Relaxed structures from a DFT study of Mn substituting for Al at the (211) twin boundary in θ-CuAl2

They can include metastable forms and reference structures, such as a clean host or a free molecule. Learned potentials proposed many of the starting structures, and made any amorphous part.

A periodic cell (Al95Cu48Mn, net moment 3.5 μB), relaxed in r2SCAN with the first 24 atoms held:
144
Lattice="6.8402 -4.8015 0 1.689 9.603 0 0 0 28.1067" pbc="T T T"
Cu 1.464 2.077 0.713
Cu 2.308 6.878 0.713
Al 4.456 -0.753 1.02
Al 5.3 4.048 1.02
Al 5.98 -3.622 1.318
Al 6.825 1.18 1.318
Al 1.536 -0.371 1.495
Al 2.381 4.43 1.495
Al 3.8 1.877 1.702
Al 4.644 6.678 1.702
Cu 6.787 -1.255 1.821
Cu 7.631 3.546 1.821
Cu 1.587 2.341 26.371
Cu 2.431 7.142 26.371
Al 5.429 0.671 26.752
Al 6.273 5.473 26.752
Al 0.71 0.084 27.033
Al 1.554 4.885 27.033
Al 2.979 -1.721 27.088
Al 3.823 3.08 27.088
Al 6.177 -1.979 27.387
Al 7.022 2.823 27.387
Cu 3.087 0.707 27.653
Cu 3.932 5.509 27.653
Cu 5.328 0.296 3.059
Cu 6.174 5.098 3.058
Al 1.461 2.059 3.268
Al 2.306 6.861 3.267
Al 5.317 -2.188 3.712
Al 3.007 -0.566 3.675
Al 6.16 2.615 3.708
Al 3.852 4.236 3.677
Al 7.64 -0.083 4.006
Al 8.485 4.716 4.01
Cu 3.812 1.764 4.241
Cu 4.657 6.564 4.24
Cu 2.304 3.227 5.405
Cu 3.151 8.025 5.408
Al 5.309 0.238 5.622
Al 6.156 5.034 5.618
Al 6.811 -2.419 5.93
Al 7.652 2.387 5.932
Al 2.322 0.76 6.061
Al 3.173 5.561 6.069
Al 3.82 -1.891 6.35
Al 4.663 2.918 6.353
Cu 7.658 -0.085 6.559
Cu 8.502 4.704 6.567
Cu 5.323 -3.427 7.736
Cu 6.169 1.395 7.738
Al 2.318 3.183 7.96
Al 3.158 7.962 7.968
Al 6.15 -1.089 8.342
Al 3.827 0.529 8.284
Al 4.667 5.328 8.3
Al 7.016 3.709 8.4
Al 0.843 1.04 8.679
Al 1.673 5.843 8.702
Cu 3.823 -1.95 8.896
Cu 4.656 2.863 8.905
Cu 2.336 -0.499 10.082
Cu 3.176 4.317 10.112
Al 5.334 -3.477 10.277
Al 6.157 1.348 10.276
Al 0.839 3.458 10.528
Al 3.204 1.835 10.742
Al 1.677 8.294 10.66
Al 4.06 6.631 10.763
Al 4.661 -0.767 11.013
Al 5.495 4.034 11.053
Cu 0.843 0.991 11.204
Cu 1.661 5.766 11.251
Cu 6.162 -2.273 12.276
Cu 6.962 2.515 12.329
Al 2.3 -0.65 12.636
Al 3.128 4.184 12.695
Al 7.002 -0.02 12.986
Al 5.689 6.491 13.05
Al 4.717 1.746 13.051
Al 1.554 2.012 13.298
Mn 8.186 4.734 13.277
Al 2.357 6.856 13.323
Cu 4.605 -0.692 13.589
Cu 5.47 4.098 13.604
Cu 6.173 -2.174 14.715
Cu 7.021 2.637 14.766
Al 3.236 0.743 15.094
Al 4.04 5.551 15.055
Al 1.656 3.556 15.406
Al 6.108 0.305 15.545
Al 6.91 5.118 15.524
Al 2.45 8.329 15.51
Al 3.856 -1.89 15.751
Cu 0.863 1.172 15.81
Al 4.718 2.917 15.764
Cu 1.696 5.969 15.89
Cu 2.34 -0.331 17.115
Cu 3.183 4.464 17.113
Al 6.198 -2.123 17.288
Al 7.047 2.693 17.323
Al 4.661 0.54 17.735
Al 2.342 2.14 17.748
Al 5.508 5.344 17.73
Al 3.207 6.931 17.785
Al 0.022 0.042 18.063
Al 0.863 4.815 18.073
Cu 3.867 -1.787 18.302
Cu 4.702 3.011 18.305
Cu 5.383 -3.245 19.46
Cu 6.226 1.555 19.456
Al 2.375 -0.247 19.667
Al 3.216 4.553 19.671
Al 0.882 2.41 19.988
Al 1.727 7.209 19.992
Al 5.365 -0.778 20.114
Al 6.211 4.027 20.109
Al 3.87 1.869 20.418
Al 4.719 6.672 20.418
Cu 0.035 0.083 20.62
Cu 0.876 4.883 20.623
Cu 2.384 3.419 21.792
Cu 3.23 8.223 21.791
Al 5.394 -3.157 22.016
Al 6.235 1.643 22.014
Al 3.89 -0.514 22.358
Al 1.556 1.095 22.406
Al 4.735 4.287 22.357
Al 2.402 5.895 22.406
Al 6.879 -1.024 22.759
Al 7.725 3.777 22.759
Cu 3.898 1.956 22.963
Cu 4.742 6.758 22.964
Cu 5.391 0.522 24.169
Cu 6.237 5.323 24.168
Al 2.406 3.493 24.321
Al 3.25 8.295 24.32
Al 6.891 -3.402 24.609
Al 7.734 1.402 24.607
Al 4.518 -1.805 24.813
Al 5.363 2.996 24.814
Al 3.063 0.793 25.092
Al 3.909 5.595 25.092
Cu 6.901 -0.916 25.31
Cu 7.746 3.884 25.311

A periodic cell (Al95Cu48Mn, net moment 3.7 μB), relaxed in r2SCAN with the first 24 atoms held:
144
Lattice="6.8402 -4.8015 0 1.689 9.603 0 0 0 28.1067" pbc="T T T"
Cu 1.464 2.077 0.713
Cu 2.308 6.878 0.713
Al 4.456 -0.753 1.02
Al 5.3 4.048 1.02
Al 5.98 -3.622 1.318
Al 6.825 1.18 1.318
Al 1.536 -0.371 1.495
Al 2.381 4.43 1.495
Al 3.8 1.877 1.702
Al 4.644 6.678 1.702
Cu 6.787 -1.255 1.821
Cu 7.631 3.546 1.821
Cu 1.587 2.341 26.371
Cu 2.431 7.142 26.371
Al 5.429 0.671 26.752
Al 6.273 5.473 26.752
Al 0.71 0.084 27.033
Al 1.554 4.885 27.033
Al 2.979 -1.721 27.088
Al 3.823 3.08 27.088
Al 6.177 -1.979 27.387
Al 7.022 2.823 27.387
Cu 3.087 0.707 27.653
Cu 3.932 5.509 27.653
Cu 5.32 0.288 3.058
Cu 6.165 5.089 3.057
Al 1.448 2.043 3.263
Al 2.292 6.844 3.264
Al 5.305 -2.198 3.708
Al 2.996 -0.586 3.68
Al 6.149 2.604 3.709
Al 3.841 4.216 3.679
Al 7.628 -0.1 4.011
Al 8.471 4.701 4.012
Cu 3.795 1.744 4.242
Cu 4.64 6.546 4.24
Cu 2.28 3.196 5.404
Cu 3.125 7.997 5.406
Al 5.286 0.202 5.61
Al 6.127 5.005 5.612
Al 6.783 -2.457 5.933
Al 7.628 2.345 5.934
Al 2.294 0.731 6.063
Al 3.14 5.531 6.06
Al 3.791 -1.918 6.352
Al 4.635 2.886 6.353
Cu 7.627 -0.133 6.568
Cu 8.469 4.671 6.565
Cu 5.28 -3.465 7.735
Cu 6.124 1.337 7.729
Al 2.275 3.116 7.96
Al 3.115 7.914 7.958
Al 3.775 0.474 8.298
Al 4.62 5.274 8.294
Al 6.108 -1.137 8.359
Al 6.954 3.661 8.356
Al 0.785 0.983 8.698
Al 1.632 5.782 8.7
Cu 3.767 -1.997 8.897
Cu 4.614 2.802 8.897
Cu 2.275 -0.564 10.104
Cu 3.128 4.242 10.104
Al 5.25 -3.529 10.27
Al 6.121 1.281 10.267
Al 0.779 3.381 10.561
Al 1.631 8.17 10.55
Al 3.148 1.765 10.751
Al 3.999 6.569 10.761
Al 4.608 -0.824 11.026
Al 5.462 3.957 11.027
Cu 0.766 0.892 11.239
Cu 1.624 5.689 11.252
Cu 6.069 -2.358 12.307
Cu 6.961 2.43 12.329
Al 2.252 -0.681 12.686
Al 3.109 4.087 12.66
Al 4.734 1.679 12.981
Al 7.83 4.699 12.979
Al 7.076 -0.152 13.063
Al 5.534 6.514 13.052
Al 1.459 1.936 13.319
Al 2.362 6.749 13.34
Cu 4.597 -0.705 13.604
Cu 5.451 4.065 13.593
Cu 6.243 -2.076 14.76
Cu 7.065 2.702 14.78
Al 3.227 0.793 15.07
Al 4.08 5.528 15.083
Mn 1.976 3.566 15.201
Al 2.565 8.415 15.37
Al 7 5.167 15.536
Al 6.231 0.33 15.584
Al 3.905 -1.877 15.759
Al 4.743 2.921 15.793
Cu 0.891 1.227 15.869
Cu 1.78 6.068 15.898
Cu 2.392 -0.286 17.11
Cu 3.266 4.566 17.172
Al 6.273 -2.052 17.296
Al 7.106 2.756 17.331
Al 4.709 0.597 17.74
Al 2.405 2.239 17.673
Al 5.57 5.395 17.745
Al 3.255 7.019 17.783
Al 0.949 4.885 18.049
Al 0.081 0.093 18.067
Cu 3.924 -1.733 18.297
Cu 4.765 3.061 18.325
Cu 5.433 -3.19 19.458
Cu 6.283 1.597 19.463
Al 2.417 -0.202 19.664
Al 3.279 4.606 19.691
Al 0.951 2.448 19.949
Al 1.768 7.258 20.004
Al 5.415 -0.729 20.114
Al 6.267 4.071 20.124
Al 3.915 1.904 20.411
Al 4.764 6.731 20.417
Cu 0.081 0.138 20.624
Cu 0.924 4.918 20.617
Cu 2.418 3.452 21.789
Cu 3.262 8.263 21.799
Al 5.423 -3.123 22.019
Al 6.269 1.668 22.019
Al 3.922 -0.488 22.352
Al 1.585 1.133 22.41
Al 4.762 4.314 22.357
Al 2.431 5.929 22.41
Al 6.912 -0.993 22.758
Al 7.751 3.809 22.751
Cu 3.924 1.981 22.961
Cu 4.768 6.785 22.964
Cu 5.409 0.541 24.17
Cu 6.253 5.342 24.169
Al 2.421 3.506 24.324
Al 3.267 8.307 24.328
Al 6.9 -3.387 24.607
Al 7.746 1.41 24.603
Al 4.531 -1.787 24.817
Al 5.374 3.014 24.819
Al 3.077 0.81 25.088
Al 3.921 5.61 25.088
Cu 6.91 -0.908 25.312
Cu 7.755 3.893 25.308

A periodic cell (Al95Cu48Mn, net moment 3.5 μB), relaxed in r2SCAN with the first 24 atoms held:
144
Lattice="6.8402 -4.8015 0 1.689 9.603 0 0 0 28.1067" pbc="T T T"
Cu 1.464 2.077 0.713
Cu 2.308 6.878 0.713
Al 4.456 -0.753 1.02
Al 5.3 4.048 1.02
Al 5.98 -3.622 1.318
Al 6.825 1.18 1.318
Al 1.536 -0.371 1.495
Al 2.381 4.43 1.495
Al 3.8 1.877 1.702
Al 4.644 6.678 1.702
Cu 6.787 -1.255 1.821
Cu 7.631 3.546 1.821
Cu 1.587 2.341 26.371
Cu 2.431 7.142 26.371
Al 5.429 0.671 26.752
Al 6.273 5.473 26.752
Al 0.71 0.084 27.033
Al 1.554 4.885 27.033
Al 2.979 -1.721 27.088
Al 3.823 3.08 27.088
Al 6.177 -1.979 27.387
Al 7.022 2.823 27.387
Cu 3.087 0.707 27.653
Cu 3.932 5.509 27.653
Cu 5.323 0.294 3.06
Cu 6.168 5.091 3.058
Al 1.454 2.053 3.266
Al 2.297 6.851 3.264
Al 5.309 -2.193 3.708
Al 3.002 -0.576 3.677
Al 6.154 2.609 3.714
Al 3.843 4.224 3.679
Al 7.631 -0.093 4.014
Al 8.478 4.711 4.007
Cu 3.8 1.755 4.247
Cu 4.645 6.553 4.237
Cu 2.29 3.212 5.412
Cu 3.133 8.01 5.4
Al 5.297 0.22 5.617
Al 6.136 5.014 5.611
Al 6.794 -2.439 5.933
Al 7.632 2.36 5.939
Al 2.308 0.742 6.068
Al 3.149 5.547 6.062
Al 3.805 -1.907 6.339
Al 4.643 2.899 6.365
Cu 7.636 -0.114 6.573
Cu 8.484 4.685 6.56
Cu 5.295 -3.447 7.721
Cu 6.136 1.354 7.751
Al 3.141 7.934 7.947
Al 2.286 3.148 7.973
Al 3.796 0.498 8.299
Al 4.641 5.301 8.293
Al 6.137 -1.124 8.374
Al 6.963 3.682 8.353
Al 0.804 0.997 8.679
Al 1.645 5.817 8.704
Cu 3.795 -1.976 8.882
Cu 4.621 2.828 8.916
Cu 2.313 -0.541 10.086
Cu 3.151 4.297 10.104
Al 5.289 -3.498 10.258
Al 6.128 1.315 10.291
Al 1.65 8.22 10.547
Al 0.836 3.403 10.581
Al 3.164 1.794 10.764
Al 4.028 6.61 10.757
Al 4.646 -0.825 11.019
Al 5.485 4.017 11.025
Cu 0.785 0.906 11.194
Cu 1.636 5.755 11.25
Cu 6.143 -2.332 12.299
Cu 6.971 2.501 12.33
Al 2.312 -0.588 12.676
Al 3.176 4.229 12.69
Al 7.107 -0.121 13.047
Al 4.705 1.76 13.048
Al 5.594 6.562 13.031
Al 7.988 4.794 13.082
Mn 1.726 2.065 13.214
Al 2.417 6.833 13.307
Cu 4.669 -0.685 13.593
Cu 5.527 4.136 13.598
Cu 6.257 -2.127 14.736
Cu 7.09 2.706 14.769
Al 3.224 0.769 15.057
Al 4.109 5.578 15.081
Al 1.774 3.549 15.317
Al 2.561 8.378 15.424
Al 6.143 0.347 15.542
Al 6.997 5.156 15.578
Al 3.919 -1.856 15.743
Al 4.768 2.944 15.76
Cu 0.9 1.212 15.864
Cu 1.744 6.004 15.859
Cu 2.384 -0.301 17.114
Cu 3.215 4.489 17.097
Al 6.244 -2.076 17.299
Al 7.098 2.724 17.322
Al 4.694 0.571 17.729
Al 5.53 5.371 17.744
Al 2.381 2.177 17.76
Al 3.227 6.97 17.769
Al 0.066 0.068 18.064
Al 0.903 4.86 18.055
Cu 3.9 -1.763 18.293
Cu 4.741 3.041 18.3
Cu 5.412 -3.217 19.458
Cu 6.253 1.582 19.457
Al 2.407 -0.223 19.667
Al 3.24 4.578 19.659
Al 0.909 2.436 19.987
Al 1.75 7.235 19.992
Al 5.393 -0.751 20.11
Al 6.239 4.05 20.117
Al 3.897 1.899 20.411
Al 4.741 6.694 20.408
Cu 0.061 0.109 20.619
Cu 0.902 4.908 20.619
Cu 2.406 3.444 21.788
Cu 3.251 8.243 21.787
Al 5.411 -3.143 22.015
Al 6.256 1.662 22.015
Al 3.909 -0.498 22.354
Al 1.573 1.117 22.407
Al 4.753 4.302 22.354
Al 2.418 5.917 22.407
Al 6.898 -1.006 22.756
Al 7.742 3.794 22.755
Cu 3.912 1.972 22.96
Cu 4.758 6.772 22.959
Cu 5.402 0.533 24.167
Cu 6.246 5.335 24.168
Al 2.417 3.501 24.323
Al 3.259 8.301 24.321
Al 6.897 -3.394 24.605
Al 7.744 1.406 24.605
Al 4.525 -1.794 24.815
Al 5.369 3.008 24.814
Al 3.072 0.803 25.088
Al 3.915 5.604 25.089
Cu 6.907 -0.912 25.31
Cu 7.751 3.89 25.31

A periodic cell (Al95Cu48Mn, net moment 3.7 μB), relaxed in r2SCAN with the first 24 atoms held:
144
Lattice="6.8402 -4.8015 0 1.689 9.603 0 0 0 28.1067" pbc="T T T"
Cu 1.464 2.077 0.713
Cu 2.308 6.878 0.713
Al 4.456 -0.753 1.02
Al 5.3 4.048 1.02
Al 5.98 -3.622 1.318
Al 6.825 1.18 1.318
Al 1.536 -0.371 1.495
Al 2.381 4.43 1.495
Al 3.8 1.877 1.702
Al 4.644 6.678 1.702
Cu 6.787 -1.255 1.821
Cu 7.631 3.546 1.821
Cu 1.587 2.341 26.371
Cu 2.431 7.142 26.371
Al 5.429 0.671 26.752
Al 6.273 5.473 26.752
Al 0.71 0.084 27.033
Al 1.554 4.885 27.033
Al 2.979 -1.721 27.088
Al 3.823 3.08 27.088
Al 6.177 -1.979 27.387
Al 7.022 2.823 27.387
Cu 3.087 0.707 27.653
Cu 3.932 5.509 27.653
Cu 5.326 0.287 3.059
Cu 6.169 5.089 3.059
Al 1.454 2.045 3.266
Al 2.3 6.846 3.266
Al 5.312 -2.198 3.712
Al 3.002 -0.586 3.677
Al 6.157 2.603 3.711
Al 3.845 4.216 3.678
Al 7.637 -0.1 4.014
Al 8.479 4.7 4.013
Cu 3.806 1.744 4.243
Cu 4.65 6.545 4.243
Cu 2.294 3.196 5.409
Cu 3.14 7.999 5.409
Al 5.3 0.205 5.616
Al 6.143 5.006 5.617
Al 6.796 -2.455 5.934
Al 7.641 2.346 5.934
Al 2.312 0.73 6.065
Al 3.156 5.531 6.065
Al 3.808 -1.917 6.358
Al 4.653 2.884 6.356
Cu 7.644 -0.131 6.572
Cu 8.487 4.671 6.567
Cu 5.304 -3.464 7.741
Cu 6.148 1.336 7.74
Al 2.297 3.117 7.965
Al 3.137 7.918 7.964
Al 3.8 0.476 8.296
Al 4.642 5.278 8.296
Al 6.139 -1.14 8.369
Al 6.977 3.662 8.36
Al 0.813 0.985 8.703
Al 1.656 5.785 8.708
Cu 3.795 -1.996 8.906
Cu 4.641 2.807 8.905
Cu 2.305 -0.553 10.102
Cu 3.153 4.249 10.112
Al 5.302 -3.525 10.273
Al 6.139 1.284 10.28
Al 0.817 3.381 10.572
Al 1.657 8.178 10.557
Al 3.18 1.775 10.757
Al 4.015 6.577 10.753
Al 4.638 -0.832 11.027
Al 5.485 3.972 11.032
Cu 0.816 0.891 11.267
Cu 1.638 5.688 11.265
Cu 6.134 -2.364 12.315
Cu 6.973 2.437 12.334
Al 2.291 -0.691 12.682
Al 3.129 4.108 12.688
Al 4.743 1.681 13.011
Al 7.854 4.709 12.986
Al 5.579 6.499 13.012
Al 7.054 -0.126 13.065
Al 2.394 6.763 13.33
Al 1.561 1.965 13.359
Cu 4.621 -0.752 13.565
Cu 5.462 4.073 13.587
Cu 6.235 -2.135 14.753
Cu 7.157 2.81 14.759
Al 3.295 0.717 15.075
Al 4.12 5.545 15.069
Al 2.642 8.439 15.346
Al 1.617 3.682 15.416
Mn 6.101 0.445 15.481
Al 7.054 5.186 15.565
Al 3.933 -1.879 15.753
Al 4.78 2.927 15.755
Cu 0.975 1.267 15.882
Cu 1.808 6.096 15.864
Cu 2.394 -0.282 17.133
Cu 3.241 4.509 17.097
Al 6.26 -2.026 17.294
Al 7.095 2.745 17.293
Al 4.738 0.59 17.705
Al 5.554 5.387 17.734
Al 2.416 2.203 17.77
Al 3.249 7 17.758
Al 0.9 4.921 18.017
Al 0.075 0.096 18.059
Cu 3.906 -1.741 18.3
Cu 4.747 3.066 18.307
Cu 5.421 -3.192 19.447
Cu 6.256 1.615 19.467
Al 2.412 -0.204 19.674
Al 3.239 4.602 19.655
Al 0.915 2.455 19.98
Al 1.754 7.257 19.982
Al 5.391 -0.725 20.113
Al 6.24 4.079 20.116
Al 3.899 1.917 20.407
Al 4.744 6.716 20.406
Cu 0.061 0.127 20.614
Cu 0.904 4.928 20.6
Cu 2.405 3.462 21.784
Cu 3.247 8.26 21.789
Al 5.411 -3.123 22.014
Al 6.26 1.68 22.019
Al 3.904 -0.486 22.354
Al 1.573 1.134 22.401
Al 4.75 4.316 22.354
Al 2.411 5.934 22.401
Al 6.9 -0.99 22.75
Al 7.742 3.814 22.755
Cu 3.91 1.985 22.958
Cu 4.753 6.786 22.957
Cu 5.401 0.543 24.164
Cu 6.244 5.346 24.166
Al 2.409 3.507 24.321
Al 3.257 8.311 24.324
Al 6.897 -3.388 24.601
Al 7.739 1.414 24.604
Al 4.523 -1.785 24.814
Al 5.369 3.016 24.814
Al 3.071 0.809 25.088
Al 3.915 5.611 25.085
Cu 6.904 -0.908 25.31
Cu 7.749 3.896 25.31

A periodic cell (Al95Cu48Mn, net moment 3.6 μB), relaxed in r2SCAN with the first 24 atoms held:
144
Lattice="6.8402 -4.8015 0 1.689 9.603 0 0 0 28.1067" pbc="T T T"
Cu 1.464 2.077 0.713
Cu 2.308 6.878 0.713
Al 4.456 -0.753 1.02
Al 5.3 4.048 1.02
Al 5.98 -3.622 1.318
Al 6.825 1.18 1.318
Al 1.536 -0.371 1.495
Al 2.381 4.43 1.495
Al 3.8 1.877 1.702
Al 4.644 6.678 1.702
Cu 6.787 -1.255 1.821
Cu 7.631 3.546 1.821
Cu 1.587 2.341 26.371
Cu 2.431 7.142 26.371
Al 5.429 0.671 26.752
Al 6.273 5.473 26.752
Al 0.71 0.084 27.033
Al 1.554 4.885 27.033
Al 2.979 -1.721 27.088
Al 3.823 3.08 27.088
Al 6.177 -1.979 27.387
Al 7.022 2.823 27.387
Cu 3.087 0.707 27.653
Cu 3.932 5.509 27.653
Cu 5.328 0.288 3.059
Cu 6.172 5.09 3.06
Al 1.458 2.048 3.267
Al 2.302 6.851 3.266
Al 5.315 -2.196 3.712
Al 3.005 -0.582 3.676
Al 6.16 2.605 3.712
Al 3.849 4.219 3.678
Al 7.64 -0.098 4.01
Al 8.483 4.704 4.013
Cu 3.809 1.747 4.243
Cu 4.654 6.55 4.244
Cu 2.3 3.2 5.41
Cu 3.146 8.006 5.406
Al 5.303 0.207 5.616
Al 6.15 5.012 5.619
Al 6.802 -2.448 5.934
Al 7.65 2.355 5.935
Al 2.32 0.734 6.068
Al 3.163 5.538 6.063
Al 3.813 -1.914 6.36
Al 4.66 2.889 6.355
Cu 7.652 -0.123 6.567
Cu 8.497 4.679 6.57
Cu 5.315 -3.457 7.742
Cu 6.154 1.345 7.733
Al 2.305 3.126 7.965
Al 3.156 7.934 7.965
Al 3.809 0.482 8.301
Al 4.655 5.288 8.291
Al 6.143 -1.13 8.363
Al 6.992 3.669 8.363
Al 0.827 0.986 8.71
Al 1.67 5.804 8.691
Cu 3.807 -1.991 8.912
Cu 4.653 2.818 8.904
Cu 2.325 -0.551 10.125
Cu 3.167 4.266 10.099
Al 5.321 -3.519 10.278
Al 6.144 1.293 10.274
Al 0.842 3.377 10.547
Al 1.664 8.189 10.566
Al 3.201 1.785 10.75
Al 4.04 6.588 10.769
Al 4.667 -0.834 11.024
Al 5.495 3.978 11.034
Cu 1.657 5.714 11.24
Cu 0.835 0.895 11.272
Cu 6.176 -2.357 12.325
Cu 6.95 2.429 12.337
Al 3.138 4.144 12.68
Al 2.353 -0.65 12.752
Al 7.089 -0.12 12.997
Al 7.855 4.707 12.979
Al 5.618 6.519 13.026
Al 4.684 1.716 13.085
Al 2.398 6.797 13.302
Al 1.605 1.922 13.373
Cu 4.695 -0.724 13.566
Cu 5.471 4.1 13.594
Cu 6.26 -2.086 14.773
Cu 7.14 2.788 14.768
Mn 3.305 0.774 15.119
Al 4.109 5.573 15.073
Al 2.688 8.461 15.306
Al 1.747 3.597 15.375
Al 6.117 0.406 15.484
Al 7.019 5.194 15.553
Al 3.9 -1.82 15.747
Al 4.733 2.935 15.741
Cu 1.754 6.062 15.848
Cu 0.897 1.254 15.924
Cu 3.208 4.537 17.113
Cu 2.343 -0.302 17.173
Al 6.236 -2.062 17.331
Al 7.07 2.762 17.306
Al 4.67 0.576 17.698
Al 2.394 2.19 17.744
Al 5.531 5.391 17.73
Al 3.208 7 17.771
Al 0.886 4.905 18.041
Al 0.038 0.08 18.083
Cu 3.892 -1.756 18.307
Cu 4.726 3.066 18.293
Cu 6.225 1.596 19.442
Cu 5.394 -3.205 19.481
Al 2.386 -0.219 19.686
Al 3.223 4.599 19.659
Al 0.897 2.442 19.977
Al 1.726 7.248 19.994
Al 5.377 -0.734 20.106
Al 6.221 4.064 20.113
Al 3.878 1.914 20.4
Al 4.729 6.703 20.421
Cu 0.04 0.118 20.634
Cu 0.882 4.92 20.604
Cu 2.388 3.452 21.78
Cu 3.237 8.25 21.793
Al 5.398 -3.133 22.029
Al 6.239 1.672 22.005
Al 3.895 -0.493 22.352
Al 1.561 1.126 22.406
Al 4.738 4.31 22.356
Al 2.4 5.924 22.401
Al 6.889 -0.995 22.752
Al 7.729 3.8 22.761
Cu 3.901 1.98 22.955
Cu 4.744 6.778 22.966
Cu 5.394 0.54 24.163
Cu 6.237 5.339 24.172
Al 2.405 3.503 24.318
Al 3.251 8.311 24.325
Al 6.891 -3.392 24.608
Al 7.736 1.412 24.603
Al 4.52 -1.789 24.816
Al 5.362 3.01 24.812
Al 3.069 0.806 25.089
Al 3.908 5.604 25.089
Cu 6.902 -0.908 25.308
Cu 7.747 3.892 25.311

A periodic cell (Al95Cu48Mn, net moment 3.8 μB), relaxed in r2SCAN with the first 24 atoms held:
144
Lattice="6.8402 -4.8015 0 1.689 9.603 0 0 0 28.1067" pbc="T T T"
Cu 1.464 2.077 0.713
Cu 2.308 6.878 0.713
Al 4.456 -0.753 1.02
Al 5.3 4.048 1.02
Al 5.98 -3.622 1.318
Al 6.825 1.18 1.318
Al 1.536 -0.371 1.495
Al 2.381 4.43 1.495
Al 3.8 1.877 1.702
Al 4.644 6.678 1.702
Cu 6.787 -1.255 1.821
Cu 7.631 3.546 1.821
Cu 1.587 2.341 26.371
Cu 2.431 7.142 26.371
Al 5.429 0.671 26.752
Al 6.273 5.473 26.752
Al 0.71 0.084 27.033
Al 1.554 4.885 27.033
Al 2.979 -1.721 27.088
Al 3.823 3.08 27.088
Al 6.177 -1.979 27.387
Al 7.022 2.823 27.387
Cu 3.087 0.707 27.653
Cu 3.932 5.509 27.653
Cu 5.32 0.29 3.058
Cu 6.165 5.091 3.058
Al 1.451 2.048 3.264
Al 2.296 6.849 3.265
Al 5.308 -2.195 3.712
Al 2.998 -0.581 3.677
Al 6.152 2.606 3.709
Al 3.844 4.221 3.677
Al 7.627 -0.095 4.011
Al 8.474 4.706 4.011
Cu 3.8 1.748 4.245
Cu 4.644 6.552 4.242
Cu 2.285 3.205 5.403
Cu 3.131 8.007 5.407
Al 5.29 0.208 5.618
Al 6.135 5.014 5.614
Al 6.788 -2.447 5.938
Al 7.629 2.356 5.935
Al 2.301 0.737 6.065
Al 3.143 5.541 6.058
Al 3.8 -1.91 6.358
Al 4.644 2.893 6.354
Cu 7.632 -0.12 6.566
Cu 8.476 4.68 6.564
Cu 5.289 -3.459 7.742
Cu 6.132 1.344 7.746
Al 2.28 3.129 7.959
Al 3.132 7.934 7.963
Al 3.786 0.488 8.304
Al 4.631 5.29 8.291
Al 6.124 -1.132 8.36
Al 6.962 3.671 8.357
Al 0.8 0.993 8.699
Al 1.639 5.805 8.697
Cu 3.789 -1.988 8.915
Cu 4.621 2.822 8.893
Cu 2.296 -0.543 10.102
Cu 3.134 4.268 10.091
Al 5.278 -3.533 10.281
Al 6.112 1.305 10.29
Al 0.82 3.379 10.54
Al 1.645 8.188 10.551
Al 3.188 1.79 10.767
Al 4.017 6.582 10.754
Al 4.63 -0.817 11.046
Al 5.442 3.959 11.055
Cu 0.8 0.898 11.253
Cu 1.644 5.713 11.252
Cu 6.144 -2.356 12.313
Cu 6.948 2.467 12.323
Al 2.295 -0.657 12.687
Al 3.127 4.165 12.695
Al 6.909 -0.044 12.904
Al 7.865 4.72 12.996
Al 5.581 6.533 13.024
Mn 4.581 1.776 13.091
Al 1.583 2.001 13.327
Al 2.364 6.783 13.325
Cu 4.609 -0.746 13.603
Cu 5.477 4.152 13.611
Cu 6.255 -2.078 14.759
Cu 7.085 2.741 14.751
Al 3.253 0.738 15.091
Al 4.089 5.585 15.083
Al 1.665 3.647 15.416
Al 2.584 8.424 15.372
Al 6.124 0.421 15.465
Al 7.016 5.18 15.556
Al 4.741 2.943 15.731
Al 3.917 -1.879 15.774
Cu 0.918 1.254 15.877
Cu 1.752 6.073 15.881
Cu 2.384 -0.284 17.125
Cu 3.219 4.521 17.11
Al 6.259 -2.038 17.322
Al 7.079 2.76 17.308
Al 4.732 0.575 17.711
Al 5.544 5.388 17.736
Al 2.4 2.195 17.76
Al 3.237 7.003 17.763
Al 0.068 0.091 18.065
Al 0.908 4.904 18.066
Cu 3.909 -1.746 18.304
Cu 4.742 3.053 18.284
Cu 5.42 -3.204 19.467
Cu 6.26 1.603 19.459
Al 2.409 -0.211 19.672
Al 3.249 4.59 19.665
Al 0.919 2.447 19.989
Al 1.76 7.249 19.991
Al 5.406 -0.734 20.113
Al 6.24 4.066 20.111
Al 3.905 1.912 20.408
Al 4.748 6.706 20.41
Cu 0.065 0.119 20.624
Cu 0.913 4.925 20.625
Cu 2.412 3.453 21.792
Cu 3.257 8.253 21.791
Al 5.417 -3.132 22.021
Al 6.26 1.675 22.017
Al 3.914 -0.491 22.353
Al 1.58 1.126 22.408
Al 4.759 4.308 22.353
Al 2.425 5.927 22.41
Al 6.905 -0.996 22.756
Al 7.749 3.804 22.759
Cu 3.918 1.978 22.962
Cu 4.763 6.779 22.959
Cu 5.406 0.538 24.167
Cu 6.249 5.34 24.169
Al 2.418 3.503 24.324
Al 3.262 8.304 24.325
Al 6.9 -3.392 24.603
Al 7.745 1.412 24.606
Al 4.529 -1.79 24.816
Al 5.373 3.012 24.817
Al 3.074 0.806 25.088
Al 3.917 5.608 25.087
Cu 6.909 -0.91 25.309
Cu 7.753 3.893 25.311
